Relaxed surfaces of Ni3GeGa2 (P6/mmm)

Miller indices refer to the conventional cell with roughly a = 5.0 Å, c = 4.0 Å. A slab's termination, or an adsorbate's site, needn't be the most stable one. Unless it was free, the lattice is the bulk crystal's, which may come from another functional.

A (0001) slab (6 Ga, 3 Ge and 9 Ni atoms), relaxed in r2SCAN with the first 10 atoms held:
18
Lattice="4.8724 0 0 -2.4362 4.2196 0 0 0 24.0979" pbc="T T F"
Ge 0 0 5.543
Ni 2.436 0 5.832
Ni -1.218 2.11 5.832
Ni 1.218 2.11 5.832
Ga 2.436 1.407 7.766
Ga 0 2.813 7.766
Ge 0 0 9.787
Ni 2.436 0 9.787
Ni -1.218 2.11 9.787
Ni 1.218 2.11 9.787
Ga 2.436 1.407 11.823
Ga 0 2.813 11.823
Ni 2.436 0 13.827
Ni -1.218 2.11 13.827
Ni 1.218 2.11 13.827
Ge 0 0 13.909
Ga 2.436 1.407 15.912
Ga 0 2.813 15.912

A (0001) slab with H added as an adsorbate (18 Ga, 9 Ge, 1 H and 27 Ni atoms), relaxed in r2SCAN with the first 24 atoms held:
55
Lattice="0 8.4392 0 -7.3086 4.2196 0 0 0 24.0979" pbc="T T F"
Ga -2.436 1.407 5.697
Ga -4.872 2.813 5.697
Ga 0 2.813 5.697
Ga -4.872 5.626 5.697
Ga 0 5.626 5.697
Ga -2.436 7.033 5.697
Ge 0 0 7.7
Ge -2.436 4.22 7.7
Ge -4.872 8.439 7.7
Ni -3.654 2.11 7.782
Ni -1.218 2.11 7.782
Ni -4.872 4.22 7.782
Ni 0 4.22 7.782
Ni -6.09 6.329 7.782
Ni -3.654 6.329 7.782
Ni -1.218 6.329 7.782
Ni -2.436 8.439 7.782
Ni -6.09 10.549 7.782
Ga -2.436 1.407 9.787
Ga -4.872 2.813 9.787
Ga 0 2.813 9.787
Ga -4.872 5.626 9.787
Ga 0 5.626 9.787
Ga -2.436 7.033 9.787
Ni -3.656 2.113 11.82
Ni -1.215 2.11 11.82
Ni -4.872 4.221 11.821
Ge -2.433 4.218 11.822
Ni -6.09 6.329 11.821
Ni -3.655 6.329 11.821
Ni -1.221 6.329 11.82
Ni -7.307 8.437 11.82
Ge -4.872 8.443 11.822
Ni -2.438 8.437 11.82
Ge -0.003 8.437 11.822
Ni -6.089 10.552 11.82
Ga -2.436 1.407 13.823
Ga -4.872 2.833 13.837
Ga -4.872 5.626 13.845
Ga 0 5.626 13.823
Ga -7.291 7.023 13.837
Ga -2.454 7.023 13.837
Ni -3.646 2.123 15.759
Ni -1.21 2.096 15.759
Ni -4.872 4.215 15.833
Ni -6.094 6.332 15.833
Ni -3.65 6.332 15.833
Ni -1.226 6.316 15.759
Ni -7.293 8.439 15.759
Ni -2.452 8.439 15.759
Ni -6.098 10.563 15.759
Ge -2.399 4.198 16.061
Ge -0.037 8.418 16.061
Ge -4.872 8.482 16.061
H -4.872 5.626 16.719

A (0001) slab with H added as an adsorbate (18 Ga, 9 Ge, 1 H and 27 Ni atoms), relaxed in r2SCAN with the first 30 atoms held:
55
Lattice="0 8.4392 0 -7.3086 4.2196 0 0 0 24.0979" pbc="T T F"
Ge 0 0 5.543
Ge -2.436 4.22 5.543
Ge -4.872 8.439 5.543
Ni -3.654 2.11 5.832
Ni -1.218 2.11 5.832
Ni -4.872 4.22 5.832
Ni 0 4.22 5.832
Ni -6.09 6.329 5.832
Ni -3.654 6.329 5.832
Ni -1.218 6.329 5.832
Ni -2.436 8.439 5.832
Ni -6.09 10.549 5.832
Ga -2.436 1.407 7.766
Ga -4.872 2.813 7.766
Ga 0 2.813 7.766
Ga -4.872 5.626 7.766
Ga 0 5.626 7.766
Ga -2.436 7.033 7.766
Ge 0 0 9.787
Ni -3.654 2.11 9.787
Ni -1.218 2.11 9.787
Ni -4.872 4.22 9.787
Ge -2.436 4.22 9.787
Ni 0 4.22 9.787
Ni -6.09 6.329 9.787
Ni -3.654 6.329 9.787
Ni -1.218 6.329 9.787
Ge -4.872 8.439 9.787
Ni -2.436 8.439 9.787
Ni -6.09 10.549 9.787
Ga -2.437 1.415 11.826
Ga 0 2.796 11.81
Ga -4.872 5.634 11.826
Ga 0 5.643 11.81
Ga -2.437 7.025 11.826
Ga -4.872 11.244 11.826
Ge 0 0 13.84
Ni -3.654 2.11 13.826
Ni -1.219 2.134 13.835
Ni -4.884 4.22 13.806
Ni 0 4.22 13.764
Ni -3.654 6.329 13.826
Ni -1.219 6.306 13.835
Ni -6.09 6.353 13.835
Ni -2.424 8.439 13.806
Ni -6.09 10.525 13.835
Ge -2.433 4.22 13.918
Ge -4.875 8.439 13.918
Ga 0 2.616 15.93
Ga -4.857 2.835 15.906
Ga -4.857 5.604 15.906
Ga 0 5.823 15.93
Ga -2.452 7.055 15.906
Ga -2.452 9.824 15.906
H 0 4.22 16.68

A (0001) slab with H added as an adsorbate (18 Ga, 9 Ge, 1 H and 27 Ni atoms), relaxed in r2SCAN with the first 30 atoms held:
55
Lattice="0 8.4392 0 -7.3086 4.2196 0 0 0 24.0979" pbc="T T F"
Ge 0 0 5.543
Ge -2.436 4.22 5.543
Ge -4.872 8.439 5.543
Ni -3.654 2.11 5.832
Ni -1.218 2.11 5.832
Ni -4.872 4.22 5.832
Ni 0 4.22 5.832
Ni -6.09 6.329 5.832
Ni -3.654 6.329 5.832
Ni -1.218 6.329 5.832
Ni -2.436 8.439 5.832
Ni -6.09 10.549 5.832
Ga -2.436 1.407 7.766
Ga -4.872 2.813 7.766
Ga 0 2.813 7.766
Ga -4.872 5.626 7.766
Ga 0 5.626 7.766
Ga -2.436 7.033 7.766
Ge 0 0 9.787
Ni -3.654 2.11 9.787
Ni -1.218 2.11 9.787
Ni -4.872 4.22 9.787
Ge -2.436 4.22 9.787
Ni 0 4.22 9.787
Ni -6.09 6.329 9.787
Ni -3.654 6.329 9.787
Ni -1.218 6.329 9.787
Ge -4.872 8.439 9.787
Ni -2.436 8.439 9.787
Ni -6.09 10.549 9.787
Ga -4.876 2.818 11.808
Ga -4.868 5.621 11.808
Ga -0.002 5.632 11.808
Ga -2.434 7.027 11.808
Ga -2.401 1.427 11.853
Ga -0.035 2.793 11.853
Ni -3.663 2.118 13.779
Ni -4.872 4.22 13.805
Ni -0.003 4.231 13.779
Ni -6.082 6.321 13.779
Ni -3.648 6.318 13.796
Ni -1.218 6.329 13.805
Ge -4.872 8.439 13.832
Ni -2.433 8.427 13.779
Ni -6.097 10.56 13.796
Ge -0.001 0.002 13.897
Ge -2.435 4.218 13.897
Ni -1.218 2.11 14.118
H -1.218 2.11 15.817
Ga -4.814 5.598 15.903
Ga -2.441 6.968 15.903
Ga -6.895 7.271 15.919
Ga -2.85 9.607 15.919
Ga -7.304 9.911 15.903
Ga -4.931 11.281 15.903

A (0001) slab with CH3 added as an adsorbate (1 C, 18 Ga, 9 Ge, 3 H and 27 Ni atoms), relaxed in r2SCAN with the first 30 atoms held:
58
Lattice="0 8.4392 0 -7.3086 4.2196 0 0 0 24.0979" pbc="T T F"
Ge 0 0 5.543
Ge -2.436 4.22 5.543
Ge -4.872 8.439 5.543
Ni -3.654 2.11 5.832
Ni -1.218 2.11 5.832
Ni -4.872 4.22 5.832
Ni 0 4.22 5.832
Ni -6.09 6.329 5.832
Ni -3.654 6.329 5.832
Ni -1.218 6.329 5.832
Ni -2.436 8.439 5.832
Ni -6.09 10.549 5.832
Ga -2.436 1.407 7.766
Ga -4.872 2.813 7.766
Ga 0 2.813 7.766
Ga -4.872 5.626 7.766
Ga 0 5.626 7.766
Ga -2.436 7.033 7.766
Ge 0 0 9.787
Ni -3.654 2.11 9.787
Ni -1.218 2.11 9.787
Ni -4.872 4.22 9.787
Ge -2.436 4.22 9.787
Ni 0 4.22 9.787
Ni -6.09 6.329 9.787
Ni -3.654 6.329 9.787
Ni -1.218 6.329 9.787
Ge -4.872 8.439 9.787
Ni -2.436 8.439 9.787
Ni -6.09 10.549 9.787
Ga -2.385 1.436 11.832
Ga -4.872 2.813 11.783
Ga 0 5.567 11.832
Ga -4.924 5.655 11.832
Ga -2.436 7.033 11.783
Ga 0 2.812 11.887
Ni -4.854 4.206 13.768
Ni -3.633 6.32 13.768
Ni -1.221 6.351 13.768
Ni -2.454 8.425 13.768
Ni -3.675 10.54 13.768
Ni -6.088 10.571 13.768
Ge 0 0.012 13.902
Ge -2.425 4.213 13.901
Ge -4.883 8.433 13.901
Ni -1.232 2.102 13.973
Ni 0 4.235 13.972
Ni -6.077 6.321 13.973
Ga -4.872 2.813 15.906
Ga 0 2.812 15.934
Ga -4.636 5.49 15.853
Ga 0 5.9 15.853
Ga -2.437 7.032 15.906
Ga -2.673 9.709 15.853
C 0 2.801 17.901
H 0 1.773 18.265
H -0.889 3.312 18.272
H -6.42 7.531 18.272

A (0001) slab with CH3 added as an adsorbate (1 C, 18 Ga, 9 Ge, 3 H and 27 Ni atoms), relaxed in r2SCAN with the first 24 atoms held:
58
Lattice="0 8.4392 0 -7.3086 4.2196 0 0 0 24.0979" pbc="T T F"
Ga -2.436 1.407 5.697
Ga -4.872 2.813 5.697
Ga 0 2.813 5.697
Ga -4.872 5.626 5.697
Ga 0 5.626 5.697
Ga -2.436 7.033 5.697
Ge 0 0 7.7
Ge -2.436 4.22 7.7
Ge -4.872 8.439 7.7
Ni -3.654 2.11 7.782
Ni -1.218 2.11 7.782
Ni -4.872 4.22 7.782
Ni 0 4.22 7.782
Ni -6.09 6.329 7.782
Ni -3.654 6.329 7.782
Ni -1.218 6.329 7.782
Ni -2.436 8.439 7.782
Ni -6.09 10.549 7.782
Ga -2.436 1.407 9.787
Ga -4.872 2.813 9.787
Ga 0 2.813 9.787
Ga -4.872 5.626 9.787
Ga 0 5.626 9.787
Ga -2.436 7.033 9.787
Ni -3.65 2.108 11.82
Ni -1.222 2.108 11.82
Ge -7.302 4.216 11.822
Ni -4.864 4.214 11.821
Ge -2.436 4.227 11.822
Ni -0.009 4.214 11.821
Ni -6.1 6.325 11.821
Ni -3.654 6.34 11.821
Ni -1.219 6.34 11.821
Ge -4.879 8.436 11.822
Ni -2.436 8.444 11.82
Ni -6.081 10.545 11.821
Ga -4.833 2.79 13.839
Ga -0.04 2.79 13.839
Ga -4.873 5.626 13.808
Ga 0 5.626 13.808
Ga -2.436 7.079 13.839
Ga -2.436 1.407 13.858
Ni -4.839 4.222 15.745
Ni -0.034 4.222 15.745
Ni -6.106 6.299 15.745
Ni -3.673 6.358 15.745
Ni -1.2 6.358 15.745
Ni -6.076 10.519 15.745
Ni -3.648 2.106 15.86
Ni -1.225 2.106 15.86
Ni -2.437 8.447 15.86
Ge -7.23 4.174 16.006
Ge -2.436 4.311 16.006
Ge -4.951 8.394 16.006
C -2.437 1.407 17.476
H -3.321 1.917 17.9
H -1.551 1.917 17.897
H -2.436 8.824 17.897
